Relaxed point defects in Na2HfNbSi2PO12 (Cc)

Each is one defect in a periodic cell, named by the atoms that it adds and removes. Nearby atoms may have rearranged, and its site needn't be the most stable one. Unless it was free, the lattice is the bulk crystal's, which may come from another functional.

P in place of one O atom (Hf4Na8Nb4O47P5Si8, charge +2, atomic moments summing to 0.9 μB), loosely relaxed in r2SCAN:
76
Lattice="0 -8.9553 0 -5.1449 0 7.4268 -10.2855 0 -7.3854" pbc="T T T"
Na -10.461 -8.553 -6.802
O -10.14 -6.24 -6.618
Na -9.518 -2.671 -5.645
O -9.167 -8.015 -4.932
O -8.198 -5.067 -4.744
O -11.618 -7.337 -3.805
O -5.664 -0.522 -3.755
Si -10.193 -8.091 -3.71
P -5.808 -7.968 -3.682
O -10.544 -0.731 -3.715
O -6.706 -3.18 -3.639
O -9.357 -3.127 -3.452
O -12.24 -2.592 -3.493
Si -8.032 -4.071 -3.445
Na -12.988 -0.447 -3.409
O -6.619 -7.55 -2.458
O -9.462 -7.634 -2.361
Nb -10.544 -2.067 -2.311
O -7.925 -4.914 -2.087
Na -5.234 -2.17 -1.839
P -13.622 -5.435 -1.553
O -4.374 -5.595 -1.491
Hf -8.091 -6.726 -1.261
O -9.035 -1.374 -1.255
O -11.874 -0.907 -1.317
Na -11.357 -7.438 -1.198
O -10.865 -3.594 -1.2
O -3.297 -8.124 -1.076
O -1.655 -1.132 -0.387
O -9.818 -5.88 -0.259
O -12.554 -5.249 -0.219
O -0.291 -3.898 -0.085
O -14.272 -1.482 -0.123
Si -5.125 -5.4 -0.034
Si -10.897 -4.704 -0.03
O -6.968 -1.649 0.009
Si -12.821 -0.77 0.024
O -8.174 -8.376 0.098
O -13.049 -8.094 0.15
O -6.636 -6.014 0.062
P -8.341 -0.928 0.061
Si -2.958 -0.279 0.059
Na -7.902 -3.942 0.15
O -5.269 -3.767 0.156
O -4.192 -1.291 0.283
O -4.152 -6.024 1.077
O -9.143 -1.443 1.231
O -12.101 -1.442 1.29
O -2.474 -8.431 1.375
O -10.669 -4.02 1.397
Nb -5.531 -2.246 1.389
Nb -13.283 -6.653 1.575
Na -7.521 -7.09 1.974
O -6.942 -3.284 2.232
Hf -2.941 -6.79 2.416
Hf -10.677 -2.212 2.429
O -5.854 -0.604 2.387
O -11.498 -7.299 2.478
O -4.179 -2.916 2.834
O -2.55 -4.849 3.034
O -4.294 -7.647 3.483
Na -10.355 -5.101 3.507
P -3.058 -3.573 3.615
Si -5.516 -8.69 3.728
O -7.85 -5.257 3.731
Si -7.688 -3.619 3.659
O -9.163 -2.966 3.668
O -9.516 -7.36 3.843
O -6.829 -7.844 4.117
O -6.733 -3.109 4.843
O -4.927 -0.77 4.808
Nb -8.11 -6.69 5.113
O -3.669 -3.934 5.109
Hf -5.52 -2.188 6.063
O -6.457 -5.936 6.19
P -5.282 -5.371 6.974

P in place of one O atom (Hf4Na8Nb4O47P5Si8, charge +4, atomic moments summing to 0.6 μB), loosely relaxed in r2SCAN:
76
Lattice="0 -8.9553 0 -5.1449 0 7.4268 -10.2855 0 -7.3854" pbc="T T T"
Na -10.502 -8.506 -6.894
O -10.011 -6.23 -6.681
Nb -8.083 -6.764 -5.802
Na -9.577 -2.488 -5.593
O -9.282 -7.867 -4.963
O -8.156 -5.155 -4.774
O -10.465 -0.723 -3.76
Si -10.265 -8.071 -3.659
O -11.692 -7.351 -3.73
O -6.711 -3.218 -3.67
O -5.656 -0.572 -3.722
P -5.807 -8.036 -3.608
O -12.167 -2.58 -3.585
Si -8.028 -4.107 -3.473
O -9.364 -3.18 -3.487
Na -13.018 -0.464 -3.439
O -9.431 -7.627 -2.387
O -6.602 -7.603 -2.402
O -13.826 -3.877 -2.252
Nb -10.503 -2.071 -2.346
O -7.931 -4.955 -2.121
Na -5.177 -2.209 -1.828
O -4.402 -5.59 -1.509
P -13.654 -5.272 -1.494
O -11.861 -0.915 -1.351
O -9.027 -1.393 -1.272
Hf -8.076 -6.732 -1.231
O -10.895 -3.597 -1.232
O -3.349 -8.107 -1.073
Na -11.257 -7.521 -1.124
O -1.677 -1.094 -0.399
O -9.83 -5.898 -0.268
O -12.573 -5.296 -0.296
Si -10.846 -4.682 -0.056
O -0.267 -3.876 -0.066
O -14.275 -1.45 -0.135
Si -5.132 -5.376 -0.043
O -6.965 -1.634 0.009
Si -12.797 -0.807 -0.003
O -8.222 -8.384 0.103
O -6.639 -6.004 0.059
Na -7.832 -3.927 0.136
O -5.276 -3.748 0.146
P -8.346 -0.939 0.059
Si -2.987 -0.256 0.062
O -12.996 -8.094 0.173
O -4.197 -1.284 0.294
O -4.159 -5.998 1.071
O -9.155 -1.487 1.209
O -12.09 -1.437 1.285
O -2.478 -8.406 1.373
O -10.714 -4.053 1.394
Nb -5.541 -2.226 1.384
Na -7.446 -7.112 1.963
O -6.919 -3.285 2.246
Hf -3 -6.789 2.411
Hf -10.665 -2.243 2.425
O -5.847 -0.58 2.391
O -11.643 -7.415 2.54
O -4.147 -2.925 2.832
O -2.517 -4.885 3.081
O -4.334 -7.592 3.528
Na -10.336 -5.066 3.589
P -2.989 -3.554 3.552
Si -5.538 -8.672 3.738
Si -7.671 -3.63 3.663
O -9.153 -2.988 3.655
O -9.57 -7.347 3.78
O -7.837 -5.271 3.752
O -6.861 -7.853 4.149
O -4.933 -0.748 4.812
O -6.715 -3.136 4.859
Nb -8.162 -6.704 5.089
Hf -5.551 -2.139 6.052
O -6.507 -5.938 6.264
P -5.371 -5.344 7.017

P in place of one Na atom (Hf4Na7Nb4O48P5Si8, charge +4), loosely relaxed in r2SCAN:
76
Lattice="0 -8.9553 0 -5.1449 0 7.4268 -10.2855 0 -7.3854" pbc="T T T"
O -10.425 -8.481 -6.122
Na -10.546 -3.239 -5.391
O -8.021 -4.774 -5.087
Si -10.265 -8.218 -4.431
O -8.881 -7.378 -4.432
O -11.526 -7.412 -3.884
P -5.676 -7.945 -3.779
O -6.694 -2.914 -3.782
O -12.043 -2.761 -3.701
O -10.225 -0.713 -3.705
Si -7.884 -3.954 -3.637
O -9.342 -3.295 -3.42
Na -5.201 -4.921 -3.29
O -7.476 -5.06 -2.554
O -6.522 -7.67 -2.547
Nb -10.484 -2.165 -2.326
Na -12.719 -6.75 -1.863
Na -5.16 -1.759 -1.882
O -12.015 -1.028 -1.546
Hf -7.814 -6.617 -1.358
O -11.043 -3.654 -1.259
O -3.076 -8.373 -1.212
O -4.204 -5.734 -1.227
O -8.993 -1.651 -1.114
O -9.37 -5.642 -0.591
O -8.225 -8.36 -0.296
O -0.455 -4.015 -0.203
Si -10.65 -4.772 -0.113
Si -12.726 -0.911 -0.118
O -13.597 -8.406 -0.033
O -6.598 -5.981 0.016
O -1.273 -1.074 -0.041
P -8.238 -0.89 0.036
P -15.169 -0.196 0.002
O -11.908 -5.817 0.084
P -0.667 -5.51 0.133
Si -5.076 -5.364 0.117
O -14.346 -1.587 0.088
O -6.796 -1.443 0.145
Si -2.825 -0.282 0.131
O -5.292 -3.734 0.192
O -3.983 -1.397 0.296
O -14.689 -6.077 0.402
Na -7.87 -3.889 0.35
O -11.89 -1.342 1.117
O -10.274 -3.911 1.203
O -8.958 -1.163 1.331
O -2.766 -8.355 1.449
O -4.404 -5.942 1.435
O -1.483 -5.531 1.396
Nb -13.068 -6.436 1.537
Nb -5.318 -2.26 1.494
Na -7.661 -7.243 1.937
Hf -10.508 -2.191 2.296
O -11.454 -7.277 2.391
O -6.812 -3.217 2.354
Hf -2.911 -6.644 2.479
O -3.863 -3.178 2.485
O -5.275 -0.873 3.058
O -10.579 -0.463 3.501
O -9.192 -3.009 3.626
Na -2.552 -0.567 3.564
Si -7.691 -3.546 3.693
O -9.457 -7.204 3.8
P -3.079 -3.549 3.76
O -3.971 -7.657 3.919
O -2.869 -5.036 3.878
O -6.682 -7.745 4.021
O -7.699 -5.154 4.007
Si -5.291 -8.542 4.085
O -6.992 -2.774 4.929
O -3.891 -3.023 4.959
Nb -7.998 -6.742 5.159
O -5.081 -0.189 5.739
Hf -5.485 -2.513 5.979
O -6.449 -6.241 6.395

P in place of one Hf atom (Hf3Na8Nb4O48P5Si8, charge +1), loosely relaxed in r2SCAN:
76
Lattice="0 -8.9553 0 -5.1449 0 7.4268 -10.2855 0 -7.3854" pbc="T T T"
Na -10.321 -8.511 -7.156
Na -10.219 -2.714 -5.576
O -9.318 -7.655 -5.013
O -8.236 -5.116 -5.007
O -6.585 -3.38 -3.854
O -11.996 -2.742 -3.767
O -11.609 -7.277 -3.662
Si -7.952 -4.22 -3.674
O -5.802 -0.586 -3.655
Si -10.1 -7.859 -3.584
Na -12.803 -0.439 -3.589
P -5.929 -8.035 -3.52
O -9.211 -3.218 -3.447
O -10.241 -0.539 -3.386
O -9.192 -7.191 -2.372
O -7.647 -5.257 -2.405
O -6.775 -7.661 -2.275
Nb -10.508 -2.189 -2.321
Na -12.934 -6.348 -1.904
Na -5.193 -2.159 -1.876
P -7.977 -6.579 -1.455
O -4.268 -5.662 -1.476
O -11.984 -1.261 -1.41
O -10.726 -3.838 -1.281
O -2.968 -8.234 -1.129
O -9.089 -1.496 -1.089
O -9.045 -5.777 -0.405
O -6.728 -6.164 -0.347
O -8.21 -8.168 -0.228
Si -5.205 -5.451 -0.155
P -0.57 -5.485 -0.078
Si -10.412 -4.87 -0.056
O -0.328 -3.994 -0.105
O -1.566 -1.339 -0.127
O -14.626 -6.224 -0.001
O -5.453 -3.831 0.024
O -14.268 -1.603 0.036
Si -12.776 -1.003 0.009
P -8.341 -0.722 0.034
Na -7.811 -3.799 0.146
O -6.96 -1.433 0.103
O -4.216 -1.301 0.08
Si -2.857 -0.4 0.086
O -12.922 -8.318 0.19
O -11.706 -5.817 0.21
O -4.455 -6.092 1.125
O -1.395 -5.887 1.127
O -9.998 -3.951 1.229
O -11.909 -1.629 1.191
O -9.093 -0.965 1.341
O -2.621 -8.516 1.45
Nb -13.087 -6.734 1.359
Nb -5.433 -2.209 1.352
Na -7.662 -6.961 1.752
Hf -2.918 -6.698 2.295
O -6.827 -3.259 2.259
O -3.881 -2.927 2.404
Hf -10.481 -2.237 2.36
O -5.544 -0.689 2.512
O -11.696 -7.369 2.655
O -2.921 -4.965 3.516
O -4.148 -7.625 3.614
P -3.098 -3.462 3.636
O -7.878 -5.25 3.699
Na -10.235 -5.099 3.666
Si -7.615 -3.618 3.662
O -9.065 -2.896 3.69
Si -5.436 -8.592 3.789
O -6.832 -7.749 3.812
O -9.663 -7.41 3.98
O -6.724 -3.132 4.889
O -3.824 -3.101 4.911
Nb -8.002 -6.758 5.073
O -5.184 -0.499 5.118
Hf -5.403 -2.272 6.049
O -6.437 -5.988 6.074

P in place of one Si atom (Hf4Na8Nb4O48P5Si7, charge +1), loosely relaxed in r2SCAN:
76
Lattice="0 -8.9553 0 -5.1449 0 7.4268 -10.2855 0 -7.3854" pbc="T T T"
Na -10.377 -2.436 -5.577
O -9.484 -7.765 -5.117
O -8.218 -5.176 -4.914
O -6.716 -3.201 -3.87
P -10.185 -8.052 -3.767
O -5.537 -0.553 -3.774
P -5.716 -8.011 -3.695
O -11.578 -7.42 -3.697
Si -8.026 -4.107 -3.661
O -12.039 -2.793 -3.706
O -10.363 -0.633 -3.667
Na -5.148 -4.993 -3.648
O -9.361 -3.179 -3.564
O -9.332 -7.541 -2.626
O -6.453 -7.634 -2.431
O -7.779 -4.981 -2.333
Nb -10.554 -2.248 -2.294
Na -13.04 -6.532 -1.855
Na -5.179 -2.045 -1.85
O -4.277 -5.688 -1.487
O -11.985 -1.175 -1.474
Hf -7.953 -6.72 -1.348
O -3.002 -8.245 -1.194
O -10.756 -3.768 -1.181
O -9.08 -1.501 -1.194
O -9.321 -5.807 -0.179
O -8.119 -8.397 -0.084
Si -5.063 -5.385 -0.075
O -0.354 -3.928 -0.063
O -1.556 -1.305 -0.143
O -14.646 -6.172 0.028
O -6.553 -6.024 -0.035
P -0.573 -5.417 0.017
O -5.238 -3.757 0.047
O -6.905 -1.651 -0.027
O -14.235 -1.567 0.029
Si -12.766 -0.917 -0.034
P -8.274 -0.943 0.029
Na -0.034 -8.448 0.051
O -12.977 -8.237 0.101
Si -10.574 -4.837 0.075
Na -7.742 -3.941 0.094
O -4.199 -1.247 0.147
Si -2.845 -0.358 0.057
O -11.946 -5.713 0.153
O -4.191 -5.961 1.137
O -11.838 -1.465 1.137
O -1.295 -5.784 1.291
O -8.984 -1.318 1.303
O -2.549 -8.459 1.397
Nb -13.103 -6.699 1.36
O -10.256 -3.995 1.398
Nb -5.386 -2.249 1.376
Na -7.768 -6.93 1.857
O -6.848 -3.256 2.229
Hf -2.844 -6.69 2.314
Hf -10.525 -2.227 2.373
O -11.671 -7.456 2.513
O -3.911 -3.008 2.504
O -5.552 -0.699 2.525
O -4.09 -7.652 3.596
O -2.892 -5.041 3.643
O -9.497 -7.288 3.681
Si -7.618 -3.565 3.657
P -3.115 -3.543 3.729
O -9.101 -2.928 3.715
Na -2.605 -0.549 3.728
Si -5.397 -8.593 3.784
O -7.798 -5.201 3.758
O -6.749 -7.698 3.858
O -6.711 -3.019 4.847
O -3.831 -3.186 5.007
Nb -7.965 -6.707 5.071
O -5.107 -0.489 5.117
Hf -5.385 -2.255 6.06
O -6.501 -5.959 6.218
